Relaxed structures: Pnma LaLuO3(100) on Ia-3 La2O3(110)

2 cells of LaLuO3(100) on 1 of La2O3(110), with [01-1] along [1-1-1]; the film is strained by −1.9% and −3.4% in the plane and +2.4% along its normal. The learned potential PET-MAD placed the film on the substrate, for up to three pairs of terminations. DFT then relaxed up to 6 Å on each side of the interface, with the rest of the substrate held and the rest of the film rigid, and the same atoms of each slab alone.

The interface (68 La, 28 Lu and 144 O atoms), relaxed in r2SCAN+rVV10:
240
Lattice="9.8162 0 0 -3.2721 9.2548 0 0 0 53.76" pbc="T T F"
La 4.711 0.272 7.112
O 4.1 2.507 7.124
O 0.89 4.561 7.055
La 1.665 2.4 7.343
O 7.115 6.402 7.256
La 4.948 6.988 7.317
O 2.652 7.501 7.335
La -1.365 4.477 7.502
O -0.659 2.122 7.593
O 2.568 0.045 7.667
La 1.816 5.771 8.832
O 4.325 5.663 9.039
O 5.628 8.332 8.999
O 5.627 0.937 9.085
La -1.796 7.83 9.122
La 4.753 3.272 9.219
O 7.13 3.611 9.314
O -0.551 5.779 9.316
La 8.031 1.32 9.43
O 2.262 3.368 9.363
O -0.788 9.168 10.914
O 2.236 6.903 10.979
La 4.723 7.082 11.011
O -0.532 2.456 11.136
La 4.898 0.006 11.216
La -1.616 4.638 11.216
O 7.094 6.813 11.267
La 1.826 2.185 11.427
O 4.312 2.358 11.426
O 7.343 0.053 11.509
O 7.095 3.458 13.039
La -1.45 7.966 12.968
O -0.551 5.642 13.128
O 4.314 5.945 13.053
La 8.367 1.421 13.196
La 1.822 6.048 13.196
O 2.231 3.675 13.264
O 0.895 8.362 13.339
O 0.895 0.901 13.354
La 4.722 3.602 13.425
O 4.167 9.246 14.9
La 7.994 4.759 14.971
O -2.488 7.166 14.989
O 4.056 2.019 15.11
La 1.636 2.314 15.2
La 4.908 6.941 15.2
O -0.784 2.609 15.289
O 2.488 6.716 15.411
La 1.822 9.123 15.428
O 5.649 4.636 15.5
La 8.367 1.025 16.975
O 2.377 3.726 17.046
O 1.041 0.953 17.136
O -0.895 5.52 17.061
La 4.722 3.207 17.204
La -1.823 7.834 17.204
O 5.503 7.937 17.346
O 0.551 8.241 17.271
O 5.993 1.169 17.361
La 1.45 5.916 17.432
O 5.76 4.558 18.907
O 8.775 2.271 18.997
La 1.45 2.446 18.979
O 2.721 7.071 19.118
La 4.908 0 19.207
La -1.636 4.627 19.207
O 3.823 2.184 19.297
La 5.095 6.809 19.436
O -2.231 6.984 19.418
O 0.784 4.697 19.507
O 6.028 0.982 20.93
La 5.144 3.305 20.952
O 1.026 1.372 21.115
O 0.651 8.049 21.116
La 1.843 5.994 21.234
La 8.336 1.45 21.288
La -1.758 8.311 21.346
O 7.507 3.789 21.374
O 4.199 5.526 21.393
O 5.551 8.273 21.421
O 3.875 2.524 22.741
La 4.861 0.115 22.91
O -2.218 6.758 23.017
O 0.833 4.718 23.1
La 5.074 6.767 23.245
La 1.642 2.327 23.364
O 2.664 7.25 23.402
O 2.512 0.085 23.503
O 6.521 1.694 23.533
O -0.634 2.13 23.468
La 8.173 4.393 23.595
O 5.982 4.983 24.483
La 4.911 2.988 24.785
La 8.027 0.899 25.043
La 1.64 5.79 25.014
La -1.651 7.853 24.972
O 5.894 7.866 25.484
O 2.695 3.072 25.612
O -1.117 5.714 25.641
O 5.033 1.059 26.006
O 7.533 2.884 26.292
O 0.394 1.164 26.412
O 3.587 5.885 26.436
O 0.921 7.599 26.381
La 6.24 5.437 26.932
La 3.016 0.781 27.153
O 0.959 4.732 27.297
O 7.45 0.132 27.364
Lu 2.957 4.143 27.561
Lu -0.324 6.349 27.647
O -1.651 8.032 27.615
Lu 6.17 8.771 27.609
Lu 6.207 1.812 27.673
O 5.015 3.588 27.672
La -0.348 2.915 27.798
La 2.852 7.582 27.89
O 2.349 2.412 28.741
O -1.823 5.23 28.68
O 5.558 7.013 28.689
O 4.729 0.736 28.835
O -0.07 0.6 29.429
O 3.169 5.237 29.446
O 0.612 7.065 29.447
O 7.165 2.401 29.496
O 0.045 3.52 30.228
La -2.043 7.519 30.231
La 4.507 2.922 30.266
O 3.3 8.146 30.275
Lu 1.291 1.815 30.584
Lu 7.832 4.129 30.567
Lu 4.565 6.435 30.566
Lu 1.276 8.766 30.621
O 2.502 0.079 30.907
O 5.809 4.738 30.924
La 7.889 0.711 30.969
La 1.338 5.342 30.962
O 5.158 1.216 31.813
O 2.68 2.967 31.791
O -1.343 5.841 31.767
O 5.962 7.606 31.771
O 0.255 1.216 32.447
O 3.527 5.843 32.447
O 7.602 2.984 32.46
O 1.058 7.611 32.46
O 7.44 0.096 33.337
La 2.977 0.72 33.294
O 0.896 4.723 33.337
La 6.249 5.347 33.294
Lu 6.196 1.809 33.644
Lu 2.927 4.123 33.644
Lu -0.348 6.436 33.644
Lu 6.199 8.751 33.644
La -0.399 2.9 33.992
O 4.959 3.528 33.952
La 2.873 7.527 33.992
O -1.585 8.155 33.952
O 4.792 0.63 34.827
O 2.321 2.402 34.839
O -1.752 5.258 34.827
O 5.593 7.03 34.839
O -0.116 0.632 35.509
O 7.225 2.402 35.498
O 3.156 5.26 35.509
O 0.681 7.029 35.498
La 4.51 2.9 36.342
La -2.034 7.527 36.342
O 0.049 3.524 36.382
O 3.321 8.151 36.382
Lu 1.289 1.807 36.69
Lu 7.833 4.122 36.692
Lu 4.561 6.434 36.69
Lu 1.289 8.749 36.692
O 2.529 0.092 37
La 7.883 0.718 37.04
O 5.801 4.719 37
La 1.339 5.346 37.04
O 5.166 1.216 37.887
O 2.696 2.98 37.877
O -1.378 5.843 37.887
O 5.968 7.607 37.877
O 0.255 1.216 38.543
O 3.527 5.843 38.543
O 7.602 2.984 38.556
O 1.058 7.611 38.556
O 7.44 0.096 39.433
La 2.977 0.72 39.39
O 0.896 4.723 39.433
La 6.249 5.347 39.39
Lu 6.196 1.809 39.74
Lu 2.927 4.123 39.74
Lu -0.348 6.436 39.74
Lu 6.199 8.751 39.74
O 4.959 3.528 40.048
O -1.585 8.155 40.048
La -0.399 2.9 40.088
La 2.873 7.527 40.088
O 4.792 0.63 40.922
O 2.321 2.402 40.935
O -1.752 5.258 40.922
O 5.593 7.03 40.935
O -0.116 0.632 41.605
O 7.225 2.402 41.594
O 3.156 5.26 41.605
O 0.681 7.029 41.594
La 4.514 2.897 42.4
La -2.03 7.524 42.4
O 0.047 3.509 42.516
O 3.319 8.136 42.516
Lu 1.286 1.781 42.812
Lu 7.82 4.103 42.813
Lu 4.558 6.408 42.812
Lu 1.276 8.73 42.813
O 2.522 0.07 43.139
O 5.794 4.697 43.139
La 7.905 0.741 43.185
La 1.361 5.368 43.185
O 5.232 1.216 43.935
O 2.698 3.003 43.94
O -1.312 5.844 43.935
O 5.97 7.631 43.94
O 0.212 1.145 44.62
O 7.58 2.878 44.619
O 3.484 5.772 44.62
O 1.035 7.505 44.619
La 2.92 0.634 45.623
La 6.192 5.261 45.623
O 7.544 0.23 45.668
O 1 4.857 45.668
Lu 6.042 1.756 45.784
Lu 2.938 3.951 45.788
Lu -0.502 6.384 45.784
Lu 6.211 8.578 45.788
La -0.317 2.996 46.132
La 2.955 7.623 46.132
O 4.945 3.493 46.258
O -1.599 8.12 46.258
O 4.911 0.219 46.724
O 1.863 2.373 46.726
O -1.633 4.847 46.724
O 5.135 7.001 46.726

The strained slab of Pnma LaLuO3(100) alone (28 La, 28 Lu and 84 O atoms), relaxed in r2SCAN+rVV10:
140
Lattice="9.8162 0 0 -3.2721 9.2548 0 0 0 33.6" pbc="T T F"
O 0.715 1.248 6.803
O 7.476 3.409 6.803
O 3.987 5.876 6.803
O 0.932 8.036 6.803
O 7.467 0.156 7.246
O 0.923 4.783 7.246
La 2.896 0.633 7.402
La 6.168 5.26 7.402
Lu 6.353 1.874 7.726
Lu 2.914 4.305 7.725
Lu -0.191 6.501 7.726
Lu 6.186 8.932 7.725
O 4.813 3.343 7.765
O -1.731 7.97 7.765
La -0.335 3.003 7.888
La 2.937 7.631 7.888
O 4.841 0.746 8.895
O 2.354 2.504 8.895
O -1.703 5.373 8.895
O 5.626 7.131 8.895
O -0.103 0.626 9.552
O 7.163 2.431 9.553
O 3.169 5.253 9.552
O 0.619 7.058 9.553
La 4.486 2.88 10.326
La -2.058 7.508 10.326
O 0.049 3.546 10.373
O 3.321 8.173 10.373
Lu 1.286 1.842 10.691
Lu 7.847 4.146 10.69
Lu 4.558 6.47 10.691
Lu 1.303 8.774 10.69
O 2.534 0.121 10.934
O 5.806 4.748 10.934
La 7.871 0.727 11.085
La 1.327 5.354 11.085
O 5.178 1.206 11.912
O 2.679 2.962 11.918
O -1.366 5.834 11.912
O 5.951 7.59 11.918
O 0.252 1.225 12.551
O 7.599 2.993 12.564
O 3.524 5.852 12.551
O 1.055 7.62 12.564
O 7.437 0.105 13.441
La 2.974 0.729 13.398
O 0.893 4.732 13.441
La 6.246 5.356 13.398
Lu 6.193 1.818 13.748
Lu 2.924 4.133 13.748
Lu -0.351 6.446 13.748
Lu 6.196 8.76 13.748
La -0.402 2.909 14.097
O 4.955 3.537 14.057
La 2.87 7.536 14.097
O -1.589 8.164 14.057
O 4.788 0.639 14.931
O 2.318 2.411 14.943
O -1.756 5.267 14.931
O 5.59 7.039 14.943
O -0.12 0.641 15.613
O 7.221 2.411 15.602
O 3.153 5.269 15.613
O 0.677 7.038 15.602
La 4.507 2.909 16.447
La -2.037 7.536 16.447
O 0.046 3.533 16.487
O 3.318 8.16 16.487
Lu 1.286 1.816 16.794
Lu 7.83 4.131 16.796
Lu 4.558 6.444 16.794
Lu 1.286 8.759 16.796
O 2.526 0.101 17.104
La 7.88 0.728 17.145
O 5.798 4.728 17.104
La 1.336 5.355 17.145
O 5.163 1.225 17.991
O 2.692 2.989 17.982
O -1.381 5.852 17.991
O 5.964 7.616 17.982
O 0.252 1.225 18.647
O 3.524 5.852 18.647
O 7.599 2.993 18.66
O 1.055 7.62 18.66
O 7.437 0.105 19.537
La 2.974 0.729 19.494
O 0.893 4.732 19.537
La 6.246 5.356 19.494
Lu 6.193 1.818 19.844
Lu 2.924 4.133 19.844
Lu -0.351 6.446 19.844
Lu 6.196 8.76 19.844
La -0.402 2.909 20.193
O 4.955 3.537 20.153
La 2.87 7.536 20.193
O -1.589 8.164 20.153
O 4.788 0.639 21.027
O 2.318 2.411 21.039
O -1.756 5.267 21.027
O 5.59 7.039 21.039
O -0.12 0.641 21.709
O 7.221 2.411 21.698
O 3.153 5.269 21.709
O 0.677 7.038 21.698
La 4.511 2.906 22.505
La -2.033 7.534 22.505
O 0.044 3.518 22.62
O 3.316 8.145 22.62
Lu 1.282 1.79 22.916
Lu 7.817 4.112 22.917
Lu 4.554 6.417 22.916
Lu 1.272 8.74 22.917
O 2.519 0.079 23.243
O 5.791 4.706 23.243
La 7.902 0.75 23.289
La 1.358 5.377 23.289
O 5.229 1.226 24.039
O 2.695 3.013 24.044
O -1.315 5.853 24.039
O 5.967 7.64 24.044
O 0.209 1.154 24.724
O 7.576 2.887 24.723
O 3.481 5.782 24.724
O 1.032 7.514 24.723
La 2.916 0.643 25.727
La 6.188 5.271 25.727
O 7.541 0.239 25.773
O 0.997 4.866 25.773
Lu 6.039 1.765 25.888
Lu 2.935 3.96 25.892
Lu -0.505 6.393 25.888
Lu 6.207 8.587 25.892
La -0.32 3.005 26.236
La 2.952 7.632 26.236
O 4.942 3.502 26.362
O -1.603 8.129 26.362
O 4.908 0.228 26.828
O 1.86 2.382 26.831
O -1.636 4.856 26.828
O 5.132 7.01 26.831

The interface (68 La, 28 Lu and 144 O atoms), relaxed in r2SCAN+rVV10:
240
Lattice="9.8162 0 0 -3.2721 9.2548 0 0 0 53.76" pbc="T T F"
La 1.867 5.608 6.637
O 5.573 0.933 6.688
O 5.866 8.563 6.734
O 4.21 5.542 6.82
La -1.835 7.83 6.844
La 4.71 3.201 6.877
O -0.43 5.976 6.928
La 7.859 1.274 7.039
O 2.182 3.456 7.04
O 6.941 3.511 7.135
La 4.751 7.072 8.435
O -0.828 9.176 8.353
O 2.235 6.875 8.518
O -0.577 2.401 8.662
La -1.573 4.601 8.658
La 1.604 9.248 8.709
O 7.155 6.83 8.758
O 7.274 0.117 9.005
La 1.767 2.192 8.971
O 4.268 2.349 8.99
La -1.453 7.955 10.549
O 7.106 3.474 10.581
O 4.337 5.976 10.57
La 8.341 1.429 10.746
O -0.543 5.659 10.691
La 1.822 6.041 10.747
O 2.224 3.686 10.819
O 0.886 0.883 10.898
O 0.866 8.359 10.883
La 4.739 3.617 10.956
O 4.167 9.246 12.428
La 7.994 4.759 12.499
O -2.488 7.166 12.517
O 4.056 2.019 12.638
La 1.636 2.314 12.728
La 4.908 6.941 12.728
O -0.784 2.609 12.818
O 2.488 6.716 12.939
O 5.649 4.636 13.028
La 1.822 9.123 12.956
La 8.367 1.025 14.503
O 2.377 3.726 14.574
O -0.895 5.52 14.589
O 1.041 0.953 14.664
La 4.722 3.207 14.732
La -1.823 7.834 14.732
O 0.551 8.241 14.799
O 5.993 1.169 14.889
O 5.503 7.937 14.874
La 1.45 5.916 14.96
O 5.76 4.558 16.435
O 8.775 2.271 16.525
La 1.45 2.446 16.507
O 2.721 7.071 16.646
La 4.908 0 16.735
La -1.636 4.627 16.735
O 3.823 2.184 16.825
O -2.231 6.984 16.946
O 0.784 4.697 17.036
La 5.095 6.809 16.964
La 5.095 3.339 18.511
O 1.041 1.318 18.596
O 0.551 8.085 18.582
O 5.993 1.014 18.671
La 8.367 1.421 18.739
La 1.822 6.048 18.739
O 5.503 8.302 18.807
O 7.439 3.735 18.882
O 4.167 5.529 18.896
La -1.823 8.23 18.967
O 0.873 4.605 20.407
La 4.716 0.146 20.516
O 4.073 2.563 20.555
O 7.347 6.635 20.645
La 1.632 2.312 20.714
La 4.931 6.927 20.739
O 2.514 7.271 20.806
O 9.026 2.073 20.936
La -1.452 4.475 20.938
O -0.921 9.249 21.063
La 1.861 5.671 22.485
O 5.588 0.965 22.613
O 4.341 5.545 22.625
O 5.691 8.302 22.654
La 4.717 3.217 22.802
O 2.311 3.325 22.843
O 7.067 3.639 22.848
La -1.812 7.827 22.792
O -0.544 5.805 22.889
La 7.975 1.229 23.015
O -0.446 2.54 24.308
O 2.269 6.959 24.317
O -0.796 9.243 24.304
La 4.652 7.103 24.539
La -1.523 4.569 24.585
La 1.756 2.088 24.718
La 1.643 9.145 24.666
O 3.977 9.247 24.924
O 7.019 6.529 25.203
O 4.133 2.326 25.414
O 8.241 4.359 27.004
O 4.579 6.866 26.994
O 1.383 2.319 27.073
O 1.662 8.981 27.077
La 6.892 6.353 27.54
O 1.589 5.751 27.592
O 8.233 1.246 27.705
La 3.71 1.739 27.666
Lu 7.047 2.924 28.044
Lu 3.604 5.305 28.046
Lu 0.394 0.699 28.068
O 5.558 4.441 28.136
Lu 0.504 7.505 28.067
O -0.97 9.036 28.133
La 3.704 8.7 28.159
La 0.358 4.019 28.342
O 6.297 8.168 29.139
O 5.597 1.77 29.191
O 3.053 3.552 29.221
O -0.98 6.362 29.176
O 7.907 3.494 29.849
O 3.88 6.311 29.841
O 0.642 1.677 29.874
O 1.331 8.094 29.874
La 5.224 3.947 30.639
La -1.316 8.565 30.632
O 0.766 4.58 30.737
O 4.042 9.207 30.683
Lu 5.303 0.56 30.997
Lu 2.028 2.88 31.031
Lu -1.26 5.207 31.013
Lu 5.287 7.513 30.979
O 3.265 1.157 31.279
O 6.523 5.795 31.291
La 8.589 1.765 31.391
La 2.061 6.407 31.404
O 5.921 2.252 32.207
O 3.42 4.009 32.232
O -0.638 6.892 32.218
O 6.671 8.655 32.203
O 0.979 2.27 32.863
O 8.326 4.038 32.875
O 4.251 6.897 32.863
O 1.782 8.666 32.875
La 3.7 1.774 33.71
La 6.973 6.402 33.71
O 8.163 1.15 33.753
O 1.619 5.778 33.753
Lu 0.379 0.551 34.059
Lu 6.92 2.864 34.059
Lu 3.651 5.178 34.059
Lu 0.376 7.491 34.059
La 0.325 3.954 34.408
O 5.682 4.582 34.368
La 3.597 8.582 34.408
O -0.862 9.21 34.368
O 5.515 1.685 35.242
O -1.029 6.312 35.242
O 3.044 3.457 35.255
O 6.316 8.084 35.255
O 0.607 1.687 35.925
O 7.948 3.456 35.914
O 3.879 6.314 35.925
O 1.404 8.084 35.914
La 5.234 3.954 36.758
O 0.772 4.578 36.798
La -1.31 8.582 36.758
O 4.044 9.206 36.798
Lu 5.285 0.549 37.108
Lu 2.013 2.862 37.106
Lu -1.26 5.177 37.108
Lu 5.285 7.489 37.106
O 3.253 1.146 37.416
O 6.525 5.774 37.416
La 8.607 1.773 37.456
La 2.063 6.4 37.456
O 5.889 2.27 38.302
O 3.419 4.034 38.293
O -0.655 6.898 38.302
O 6.691 8.662 38.293
O 0.979 2.27 38.959
O 8.326 4.038 38.971
O 4.251 6.897 38.959
O 1.782 8.666 38.971
O 8.163 1.15 39.849
La 3.7 1.774 39.806
O 1.619 5.778 39.849
La 6.973 6.402 39.806
Lu 0.379 0.551 40.155
Lu 6.92 2.864 40.155
Lu 3.651 5.178 40.155
Lu 0.376 7.491 40.155
La 0.325 3.954 40.504
O 5.682 4.582 40.464
La 3.597 8.582 40.504
O -0.862 9.21 40.464
O 5.515 1.685 41.338
O -1.029 6.312 41.338
O 3.044 3.457 41.351
O 6.316 8.084 41.351
O 0.607 1.687 42.021
O 7.948 3.456 42.01
O 3.879 6.314 42.021
O 1.404 8.084 42.01
La 5.238 3.951 42.816
La -1.307 8.579 42.816
O 0.771 4.564 42.932
O 4.043 9.191 42.932
Lu 5.271 0.53 43.229
Lu 2.009 2.835 43.227
Lu -1.273 5.158 43.229
Lu 5.281 7.463 43.227
O 3.245 1.124 43.554
La 8.629 1.795 43.601
O 6.518 5.752 43.554
La 2.084 6.423 43.601
O 5.956 2.271 44.35
O 3.422 4.058 44.355
O -0.588 6.898 44.35
O 6.694 8.685 44.355
O 0.935 2.2 45.036
O 8.303 3.932 45.035
O 4.207 6.827 45.036
O 1.759 8.559 45.035
La 3.643 1.688 46.039
La 6.915 6.316 46.039
O 8.268 1.284 46.084
O 1.724 5.912 46.084
Lu 0.39 0.378 46.204
Lu 6.766 2.811 46.2
Lu 3.662 5.005 46.204
Lu 0.222 7.438 46.2
La 0.406 4.05 46.548
La 3.679 8.678 46.548
O 5.668 4.547 46.673
O -0.876 9.175 46.673
O 5.634 1.274 47.14
O 2.586 3.428 47.142
O -0.91 5.901 47.14
O 5.858 8.055 47.142
